Relaxed crystal structures

Rb2V3O6F5 (Amm2), relaxed in r2SCAN:
{"group": "Amm2", "cell": {"a": 16.232, "b": 5.267, "c": 5.422}, "sites": [["Rb", "4c", 0.1925, 0, 0.5], ["V", "2a", 0, 0, 0.0534], ["V", "4c", 0.3842, 0, 0.0536], ["O", "4d", 0, 0.2454, 0.2388], ["O", "8f", 0.3842, 0.2445, 0.2375], ["F", "4c", 0.1127, 0, 0.9842], ["F", "4c", 0.2717, 0, 0.9861], ["F", "2b", 0.5, 0, 0.9764]]}

Na2V3O6F5 (Cc), relaxed in r2SCAN:
{"group": "Cc", "cell": {"a": 30.388, "b": 4.895, "c": 5.476, "beta": 107.65}, "sites": [["Na", "4a", 0.0946, 0.2464, 0.81], ["Na", "4a", 0.406, 0.2542, 0.6668], ["V", "4a", 0.0026, 0.2411, 0.0617], ["V", "4a", 0.1902, 0.2345, 0.6832], ["V", "4a", 0.3149, 0.2563, 0.9272], ["O", "4a", 0.9846, 0.4614, 0.2354], ["O", "4a", 0.0207, 0.9775, 0.2531], ["O", "4a", 0.1763, 0.4583, 0.8699], ["O", "4a", 0.2046, 0.9649, 0.8637], ["O", "4a", 0.3009, 0.0448, 0.1183], ["O", "4a", 0.3296, 0.5364, 0.0993], ["F", "4a", 0.06, 0.3906, 0.0932], ["F", "4a", 0.9441, 0.1119, 0.887], ["F", "4a", 0.1301, 0.131, 0.5115], ["F", "4a", 0.2529, 0.3655, 0.738], ["F", "4a", 0.3741, 0.129, 0.9693]]}

TlV3O8 (Pc), relaxed in r2SCAN:
{"group": "Pc", "cell": {"a": 5.629, "b": 8.796, "c": 8.804, "beta": 90.92}, "sites": [["Tl", "2a", 0, 0.0849, 0.83], ["V", "2a", 0.534, 0.7527, -0.0084], ["V", "2a", 0.528, 0.8843, 0.6263], ["V", "2a", 0.5085, 0.6162, 0.352], ["O", "2a", 0.2564, 0.7731, -0.0039], ["O", "2a", 0.2418, 0.897, 0.6219], ["O", "2a", 0.2262, 0.6345, 0.3451], ["O", "2a", 0.6233, 0.7472, 0.4902], ["O", "2a", 0.649, 0.9426, 0.0766], ["O", "2a", 0.6238, 0.6706, 0.1777], ["O", "2a", 0.5855, 0.5686, 0.9019], ["O", "2a", 0.6301, 0.842, 0.8079]]}

Pb3V4O13 (P3), relaxed in r2SCAN:
{"group": "P3", "cell": {"a": 8.21, "c": 5.475}, "sites": [["Pb", "3d", 0.5313, 0.9835, 0.05], ["V", "3d", 0.2026, 0.9295, 0.5052], ["V", "1c", "2/3", "1/3", 0.5375], ["O", "3d", 0.2632, -0.1333, 0.7615], ["O", "1c", "2/3", "1/3", 0.8469], ["O", "3d", 0.8469, 0.0455, 0.5154], ["O", "3d", 0.4908, 0.1246, 0.4229], ["O", "3d", 0.2372, 0.8231, 0.2539]]}

TlNbV2O8 (Pc), relaxed in r2SCAN:
{"group": "Pc", "cell": {"a": 4.559, "b": 9.218, "c": 9.249, "beta": 90.09}, "sites": [["Tl", "2a", 0, 0.0868, 0.83], ["Nb", "2a", 0.5173, 0.7535, 1.0076], ["V", "2a", 0.5015, 0.8697, 0.6353], ["V", "2a", 0.4989, 0.6099, 0.3724], ["O", "2a", 0.1373, 0.7634, 1.0118], ["O", "2a", 0.1486, 0.8679, 0.6302], ["O", "2a", 0.1493, 0.616, 0.3739], ["O", "2a", 0.6182, 0.7383, 0.5055], ["O", "2a", 0.6118, 0.9572, 0.0836], ["O", "2a", 0.6082, 0.678, 0.2032], ["O", "2a", 0.599, 0.5667, 0.9157], ["O", "2a", 0.6068, 0.8443, 0.8135]]}

ZnV2TeO8 (P-4), relaxed in r2SCAN:
{"group": "P-4", "cell": {"a": 7.944, "c": 6.389}, "sites": [["Zn", "1a", 0, 0, 0], ["Zn", "1c", 0.5, 0.5, 0], ["Te", "2g", 0, 0.5, 0.3549], ["V", "4h", 0.2959, 0.7688, 0.2713], ["O", "4h", 0.457, 0.7254, 0.1134], ["O", "4h", 0.1234, 0.8211, 0.1367], ["O", "4h", 0.3307, 0.9404, 0.4517], ["O", "4h", 0.2428, 0.5832, 0.396]]}

HgV2TeO8 (P-4), relaxed in r2SCAN:
{"group": "P-4", "cell": {"a": 7.988, "c": 6.906}, "sites": [["Hg", "1a", 0, 0, 0], ["Hg", "1c", 0.5, 0.5, 0], ["Te", "2g", 0, 0.5, 0.3684], ["V", "4h", 0.2954, 0.7661, 0.2945], ["O", "4h", 0.4567, 0.7429, 0.1447], ["O", "4h", 0.1203, 0.8026, 0.1693], ["O", "4h", 0.3274, 0.9422, 0.4563], ["O", "4h", 0.2463, 0.5768, 0.4051]]}

Tl2V4O10(TeO3) (P1), relaxed in r2SCAN:
{"group": "P1", "cell": {"a": 8.639, "b": 8.69, "c": 5.055, "alpha": 88.12, "beta": 91.34, "gamma": 119.72}, "sites": [["Tl", "1a", 0.61, 0, 0], ["Tl", "1a", -0.0209, 0.5902, -0.002], ["Te", "1a", 0.3344, 0.6334, 0.5463], ["V", "1a", 0.6598, 0.3133, 0.4527], ["V", "1a", 0.2291, -0.0194, 0.4818], ["V", "1a", 0.9932, 0.2033, 0.4751], ["V", "1a", 0.7738, 0.7517, 0.4595], ["O", "1a", 0.6698, 0.3143, 0.7735], ["O", "1a", 0.245, -0.0411, 0.7941], ["O", "1a", -0.0234, 0.2143, 0.7861], ["O", "1a", 0.7595, 0.7334, 0.7739], ["O", "1a", 0.8276, -0.0227, 0.3823], ["O", "1a", 0.004, 0.8153, 0.3858], ["O", "1a", 0.1613, 0.1449, 0.4417], ["O", "1a", 0.4529, 0.1429, 0.3468], ["O", "1a", 0.8177, 0.2648, 0.3317], ["O", "1a", 0.7168, 0.5246, 0.3317], ["O", "1a", 0.1584, 0.4435, 0.3573], ["O", "1a", 0.2982, 0.8035, 0.3665], ["O", "1a", 0.5304, 0.677, 0.3442]]}

TlVTeO5 (P1), relaxed in r2SCAN:
{"group": "P1", "cell": {"a": 5.352, "b": 4.799, "c": 6.157, "alpha": 90.45, "beta": 94.66, "gamma": 78.37}, "sites": [["Tl", "1a", 0.003, 0.503, 0.42], ["Te", "1a", 0.5885, 0.305, 0.8527], ["V", "1a", 0.1564, -0.1087, -0.0382], ["O", "1a", 0.0574, 0.0038, 0.196], ["O", "1a", 0.4608, -0.0348, 0.9077], ["O", "1a", 0.9132, 0.0359, 0.7629], ["O", "1a", 0.2091, 0.5274, 0.9613], ["O", "1a", 0.4704, 0.3796, 0.5714]]}
